Relaxed structures from a DFT study of SiSiSi adsorbed on Ir(111)

They can include metastable forms and reference structures, such as a clean host or a free molecule. Learned potentials proposed many of the starting structures, and made any amorphous part.

A slab (Ir96Si3), relaxed in rev-vdW-DF2 with the first 64 atoms held:
99
Lattice="10.9144 0 0 -5.4572 9.4522 0 0 0 25" pbc="T T F"
Ir 1.364 0.788 6
Ir 4.093 0.788 6
Ir 6.822 0.788 6
Ir 9.55 0.788 6
Ir 0 3.151 6
Ir 2.729 3.151 6
Ir 5.457 3.151 6
Ir 8.186 3.151 6
Ir -1.364 5.514 6
Ir 1.364 5.514 6
Ir 4.093 5.514 6
Ir 6.822 5.514 6
Ir -2.729 7.877 6
Ir 0 7.877 6
Ir 2.729 7.877 6
Ir 5.457 7.877 6
Ir 0 0 8.228
Ir 2.729 0 8.228
Ir 5.457 0 8.228
Ir 8.186 0 8.228
Ir -1.364 2.363 8.228
Ir 1.364 2.363 8.228
Ir 4.093 2.363 8.228
Ir 6.822 2.363 8.228
Ir -2.729 4.726 8.228
Ir 0 4.726 8.228
Ir 2.729 4.726 8.228
Ir 5.457 4.726 8.228
Ir -4.093 7.089 8.228
Ir -1.364 7.089 8.228
Ir 1.364 7.089 8.228
Ir 4.093 7.089 8.228
Ir 0 1.575 10.456
Ir 2.729 1.575 10.456
Ir 5.457 1.575 10.456
Ir 8.186 1.575 10.456
Ir -1.364 3.938 10.456
Ir 1.364 3.938 10.456
Ir 4.093 3.938 10.456
Ir 6.822 3.938 10.456
Ir -2.729 6.301 10.456
Ir 0 6.301 10.456
Ir 2.729 6.301 10.456
Ir 5.457 6.301 10.456
Ir -4.093 8.665 10.456
Ir -1.364 8.665 10.456
Ir 1.364 8.665 10.456
Ir 4.093 8.665 10.456
Ir 1.364 0.788 12.684
Ir 4.093 0.788 12.684
Ir 6.822 0.788 12.684
Ir 9.55 0.788 12.684
Ir 0 3.151 12.684
Ir 2.729 3.151 12.684
Ir 5.457 3.151 12.684
Ir 8.186 3.151 12.684
Ir -1.364 5.514 12.684
Ir 1.364 5.514 12.684
Ir 4.093 5.514 12.684
Ir 6.822 5.514 12.684
Ir -2.729 7.877 12.684
Ir 0 7.877 12.684
Ir 2.729 7.877 12.684
Ir 5.457 7.877 12.684
Ir 8.203 0.008 14.894
Ir -1.361 2.356 14.915
Ir 1.363 2.354 14.89
Ir 4.094 2.36 14.901
Ir 6.835 2.371 14.895
Ir 0.003 4.711 14.891
Ir 2.731 4.725 14.894
Ir 5.475 4.733 14.901
Ir 8.185 4.723 14.916
Ir -4.093 7.092 14.915
Ir -1.369 7.088 14.885
Ir 1.367 7.086 14.899
Ir 4.11 7.098 14.892
Ir -2.732 9.442 14.89
Ir 0.002 9.447 14.896
Ir 5.453 9.447 14.913
Ir 8.116 1.542 17.149
Ir 2.759 1.577 17.073
Ir 5.453 1.564 17.076
Ir 1.397 3.938 17.069
Ir 4.092 3.922 17.077
Ir 6.803 3.919 17.079
Ir 5.4 6.249 17.147
Ir 0.018 6.295 17.075
Ir 2.725 6.285 17.076
Ir 1.359 8.649 17.078
Ir 4.034 8.624 17.139
Ir -1.336 8.669 17.07
Ir 0.055 1.587 17.185
Ir -1.341 3.984 17.152
Ir -2.653 6.274 17.156
Ir -4.037 8.674 17.187
Si 9.44 2.419 18.916
Si 6.833 6.915 18.917
Si 5.369 9.373 18.956

A slab (Ir96Si3), relaxed in rev-vdW-DF2 with the first 64 atoms held:
99
Lattice="10.9144 0 0 -5.4572 9.4522 0 0 0 25" pbc="T T F"
Ir 1.364 0.788 6
Ir 4.093 0.788 6
Ir 6.822 0.788 6
Ir 9.55 0.788 6
Ir 0 3.151 6
Ir 2.729 3.151 6
Ir 5.457 3.151 6
Ir 8.186 3.151 6
Ir -1.364 5.514 6
Ir 1.364 5.514 6
Ir 4.093 5.514 6
Ir 6.822 5.514 6
Ir -2.729 7.877 6
Ir 0 7.877 6
Ir 2.729 7.877 6
Ir 5.457 7.877 6
Ir 0 0 8.228
Ir 2.729 0 8.228
Ir 5.457 0 8.228
Ir 8.186 0 8.228
Ir -1.364 2.363 8.228
Ir 1.364 2.363 8.228
Ir 4.093 2.363 8.228
Ir 6.822 2.363 8.228
Ir -2.729 4.726 8.228
Ir 0 4.726 8.228
Ir 2.729 4.726 8.228
Ir 5.457 4.726 8.228
Ir -4.093 7.089 8.228
Ir -1.364 7.089 8.228
Ir 1.364 7.089 8.228
Ir 4.093 7.089 8.228
Ir 0 1.575 10.456
Ir 2.729 1.575 10.456
Ir 5.457 1.575 10.456
Ir 8.186 1.575 10.456
Ir -1.364 3.938 10.456
Ir 1.364 3.938 10.456
Ir 4.093 3.938 10.456
Ir 6.822 3.938 10.456
Ir -2.729 6.301 10.456
Ir 0 6.301 10.456
Ir 2.729 6.301 10.456
Ir 5.457 6.301 10.456
Ir -4.093 8.665 10.456
Ir -1.364 8.665 10.456
Ir 1.364 8.665 10.456
Ir 4.093 8.665 10.456
Ir 1.364 0.788 12.684
Ir 4.093 0.788 12.684
Ir 6.822 0.788 12.684
Ir 9.55 0.788 12.684
Ir 0 3.151 12.684
Ir 2.729 3.151 12.684
Ir 5.457 3.151 12.684
Ir 8.186 3.151 12.684
Ir -1.364 5.514 12.684
Ir 1.364 5.514 12.684
Ir 4.093 5.514 12.684
Ir 6.822 5.514 12.684
Ir -2.729 7.877 12.684
Ir 0 7.877 12.684
Ir 2.729 7.877 12.684
Ir 5.457 7.877 12.684
Ir 0.007 0.004 14.875
Ir 2.738 0 14.898
Ir 5.467 0.013 14.901
Ir -1.357 2.369 14.896
Ir 1.366 2.362 14.906
Ir 4.095 2.372 14.876
Ir 6.832 2.355 14.93
Ir 0.013 4.729 14.884
Ir 2.735 4.718 14.884
Ir 5.444 4.729 14.877
Ir 8.189 4.706 14.914
Ir -1.349 7.082 14.905
Ir 1.38 7.085 14.904
Ir 4.086 7.092 14.919
Ir 6.82 7.08 14.897
Ir 2.731 9.437 14.912
Ir 0.042 1.546 17.077
Ir 2.743 1.571 17.071
Ir 1.38 3.935 17.072
Ir 4.105 3.928 17.066
Ir -2.717 6.319 17.079
Ir -0.016 6.281 17.076
Ir 5.496 6.275 17.079
Ir -1.373 8.642 17.078
Ir -4.08 8.655 17.067
Ir 5.419 1.564 17.168
Ir 8.228 1.564 17.175
Ir -1.31 3.917 17.166
Ir 6.801 3.956 17.166
Ir 2.719 6.26 17.158
Ir 1.361 8.64 17.216
Ir 4.148 8.66 17.158
Si 6.75 0.871 19.002
Si 8.181 3.282 18.968
Si 2.878 7.795 18.967
